Relaxed structures from a DFT study of N2 adsorbed on dried amorphous SiO2, with strained, exposed Si and 1.4 free OH per nm²

They can include metastable forms and reference structures, such as a clean host or a free molecule. Learned potentials proposed many of the starting structures, and made any amorphous part.

A slab (H8N2O58Si29), relaxed in r2SCAN+rVV10 with the first 34 atoms held:
97
Lattice="12.0481 0 0 -0.1842 12.0409 0 0 0 27" pbc="T T F"
H 6.495 8.504 5
H 1.397 2.37 5.221
H 5.891 4.253 5.189
H 11.44 11.547 5.236
O 0.269 11.591 5.618
O 0.771 2.226 5.933
O 8.161 3.645 6.092
H 10.633 4.226 6.212
Si 6.606 3.958 6.436
Si 6.571 8.685 6.449
Si 0.771 0.764 6.654
O 7.192 10.182 6.744
H 2.94 4.14 6.884
Si 9.444 3.98 7.027
O 5.941 2.668 7.147
O 7.549 7.546 7.092
O 5.076 8.57 7.086
O 2.237 0.405 7.21
O 6.488 5.182 7.481
O 9.145 0.083 7.704
O 11.695 0.874 7.784
O 9.067 5.368 7.81
O 3.884 10.753 7.875
O 9.703 2.679 7.951
Si 7.654 6.183 7.968
Si 7.948 10.878 8
Si 3.326 0.06 8.346
Si 10.2 1.178 8.301
Si 4.285 9.267 8.312
O 8.806 9.659 8.647
O 2.967 8.441 8.835
O 6.863 11.426 9.101
O 5.329 9.28 9.562
O 2.308 11.819 9.685
Si 2.981 4.295 8.356
O 3.073 5.887 8.522
Si 5.342 2.504 8.634
O 4.484 1.142 8.651
O 4.337 3.697 9.006
O 1.749 3.642 9.209
O 6.596 2.639 9.644
O 7.394 6.403 9.552
Si 2.865 7.041 9.606
O 10.463 1.075 9.869
O 1.411 6.792 10.279
Si 9.111 9.527 10.276
O 9.172 3.244 10.542
O 4.1 7.123 10.666
O 10.526 10.168 10.725
Si 7.069 11.622 10.682
Si 7.735 2.517 10.759
Si 1.374 3.323 10.768
O 9.017 7.996 10.784
O 8.116 0.937 10.866
Si 10.459 2.296 10.921
O 11.814 3.155 10.884
Si 7.742 7.007 11.013
Si 5.052 8.42 10.957
O 7.956 10.338 11.085
Si 2.031 0.292 11.162
O 2.096 1.933 11.234
O 6.459 7.872 11.524
O 0.311 11.917 11.493
O 5.791 11.923 11.643
O 1.784 4.625 11.685
Si 1.208 6.166 11.767
O 4.317 9.387 12.014
Si 11.338 10.76 12.007
O 8.074 5.896 12.144
O 7.217 2.976 12.191
O 10.216 1.591 12.335
O 11.74 6.114 12.344
O 2.826 11.635 12.252
O 0.228 9.561 12.557
O 1.94 7.309 12.688
Si 3.607 10.434 13.025
O 10.253 11.328 13.138
Si 9.325 0.518 13.22
Si 6.257 0.079 13.278
O 7.69 11.707 13.319
Si 1.198 8.58 13.421
Si 7.533 2.649 13.752
Si 8.262 5.689 13.764
Si 11.413 6.349 13.947
O 2.469 9.559 13.87
O 4.853 11.17 13.865
O 6.254 1.576 13.983
O 9.803 6.144 14.104
O 8.817 1.741 14.238
O 7.851 4.168 14.277
O 0.079 7.792 14.362
N 0.887 1.16 14.469
H 7.289 7.573 14.482
N 0.433 2.148 14.573
O 7.238 6.622 14.596
H 11.9 4.356 14.856
O 0.14 5.271 14.871

A slab (H8N2O58Si29), relaxed in r2SCAN+rVV10 with the first 34 atoms held:
97
Lattice="12.0481 0 0 -0.1842 12.0409 0 0 0 27" pbc="T T F"
H 6.495 8.504 5
H 1.397 2.37 5.221
H 5.891 4.253 5.189
H 11.44 11.547 5.236
O 0.269 11.591 5.618
O 0.771 2.226 5.933
O 8.161 3.645 6.092
H 10.633 4.226 6.212
Si 6.606 3.958 6.436
Si 6.571 8.685 6.449
Si 0.771 0.764 6.654
O 7.192 10.182 6.744
H 2.94 4.14 6.884
Si 9.444 3.98 7.027
O 5.941 2.668 7.147
O 7.549 7.546 7.092
O 5.076 8.57 7.086
O 2.237 0.405 7.21
O 6.488 5.182 7.481
O 9.145 0.083 7.704
O 11.695 0.874 7.784
O 9.067 5.368 7.81
O 3.884 10.753 7.875
O 9.703 2.679 7.951
Si 7.654 6.183 7.968
Si 7.948 10.878 8
Si 3.326 0.06 8.346
Si 10.2 1.178 8.301
Si 4.285 9.267 8.312
O 8.806 9.659 8.647
O 2.967 8.441 8.835
O 6.863 11.426 9.101
O 5.329 9.28 9.562
O 2.308 11.819 9.685
Si 2.981 4.293 8.355
O 3.067 5.885 8.525
Si 5.342 2.505 8.634
O 4.484 1.142 8.652
O 4.338 3.699 9.006
O 1.748 3.634 9.203
O 6.596 2.636 9.645
O 7.392 6.401 9.552
Si 2.861 7.042 9.605
O 10.463 1.073 9.869
O 1.404 6.799 10.278
Si 9.111 9.525 10.276
O 9.172 3.242 10.54
O 4.095 7.124 10.666
O 10.528 10.162 10.725
Si 7.07 11.621 10.682
Si 7.737 2.516 10.758
Si 1.373 3.32 10.762
O 9.014 7.994 10.783
O 8.118 0.935 10.867
Si 10.46 2.296 10.921
O 11.813 3.156 10.876
Si 7.738 7.005 11.013
Si 5.051 8.419 10.955
O 7.956 10.338 11.085
Si 2.031 0.292 11.163
O 2.095 1.932 11.231
O 6.457 7.871 11.524
O 0.314 11.911 11.496
O 5.792 11.923 11.643
O 1.784 4.627 11.672
Si 1.205 6.166 11.763
O 4.317 9.387 12.013
Si 11.338 10.757 12.008
O 8.076 5.896 12.144
O 7.222 2.974 12.19
O 10.22 1.595 12.337
O 2.826 11.635 12.255
O 11.742 6.111 12.351
O 0.223 9.554 12.563
O 1.944 7.305 12.687
N 4.858 5.023 12.998
Si 3.61 10.433 13.024
O 10.252 11.326 13.136
Si 9.328 0.52 13.22
Si 6.259 0.079 13.278
O 7.692 11.71 13.321
Si 1.201 8.576 13.42
Si 7.532 2.649 13.752
N 4.172 4.837 13.828
Si 8.257 5.69 13.763
O 2.471 9.557 13.869
O 4.856 11.169 13.864
O 6.253 1.577 13.982
Si 11.409 6.347 13.95
O 9.798 6.145 14.108
O 8.818 1.745 14.239
O 7.843 4.17 14.278
O 0.089 7.78 14.366
H 7.338 7.58 14.531
O 7.238 6.629 14.597
O 0.11 5.252 14.88
H 11.741 4.396 14.99

A slab (H8N2O58Si29), relaxed in r2SCAN+rVV10 with the first 34 atoms held:
97
Lattice="12.0481 0 0 -0.1842 12.0409 0 0 0 27" pbc="T T F"
H 6.495 8.504 5
H 1.397 2.37 5.221
H 5.891 4.253 5.189
H 11.44 11.547 5.236
O 0.269 11.591 5.618
O 0.771 2.226 5.933
O 8.161 3.645 6.092
H 10.633 4.226 6.212
Si 6.606 3.958 6.436
Si 6.571 8.685 6.449
Si 0.771 0.764 6.654
O 7.192 10.182 6.744
H 2.94 4.14 6.884
Si 9.444 3.98 7.027
O 5.941 2.668 7.147
O 7.549 7.546 7.092
O 5.076 8.57 7.086
O 2.237 0.405 7.21
O 6.488 5.182 7.481
O 9.145 0.083 7.704
O 11.695 0.874 7.784
O 9.067 5.368 7.81
O 3.884 10.753 7.875
O 9.703 2.679 7.951
Si 7.654 6.183 7.968
Si 7.948 10.878 8
Si 3.326 0.06 8.346
Si 10.2 1.178 8.301
Si 4.285 9.267 8.312
O 8.806 9.659 8.647
O 2.967 8.441 8.835
O 6.863 11.426 9.101
O 5.329 9.28 9.562
O 2.308 11.819 9.685
Si 2.986 4.294 8.355
O 3.073 5.887 8.523
Si 5.343 2.502 8.633
O 4.483 1.142 8.651
O 4.343 3.699 9.007
O 1.755 3.638 9.205
O 6.603 2.622 9.637
O 7.394 6.402 9.552
Si 2.863 7.041 9.605
O 10.458 1.074 9.87
O 1.407 6.795 10.277
Si 9.112 9.522 10.274
O 9.169 3.241 10.545
O 4.097 7.122 10.667
O 10.531 10.159 10.715
Si 7.07 11.617 10.683
Si 7.734 2.514 10.759
Si 1.375 3.322 10.763
O 9.015 7.993 10.786
O 8.117 0.933 10.889
Si 10.461 2.299 10.919
O 11.814 3.161 10.866
Si 7.736 7.007 11.014
Si 5.049 8.42 10.956
O 7.961 10.337 11.085
Si 2.03 0.292 11.162
O 2.092 1.932 11.231
O 6.456 7.875 11.52
O 0.312 11.911 11.491
O 5.789 11.913 11.642
O 1.784 4.626 11.678
Si 1.206 6.164 11.764
O 4.308 9.386 12.009
Si 11.334 10.758 11.999
O 8.063 5.893 12.145
O 7.197 2.984 12.18
O 10.232 1.6 12.338
O 11.74 6.108 12.348
O 2.821 11.635 12.256
O 0.213 9.557 12.567
O 1.936 7.308 12.687
Si 3.604 10.431 13.024
O 10.239 11.328 13.117
Si 9.318 0.527 13.203
Si 6.253 0.073 13.277
O 7.687 11.705 13.327
Si 1.193 8.577 13.419
Si 7.513 2.654 13.74
Si 8.246 5.693 13.766
Si 11.403 6.345 13.945
O 2.463 9.558 13.869
O 4.849 11.165 13.865
O 6.242 1.574 13.974
O 9.793 6.144 14.106
O 8.804 1.752 14.217
O 7.825 4.172 14.271
O 0.079 7.78 14.365
O 7.242 6.64 14.601
H 7.479 7.566 14.697
O 0.103 5.25 14.879
H 11.73 4.395 14.986
N 8.809 9.23 15.306
N 9.569 9.853 15.782
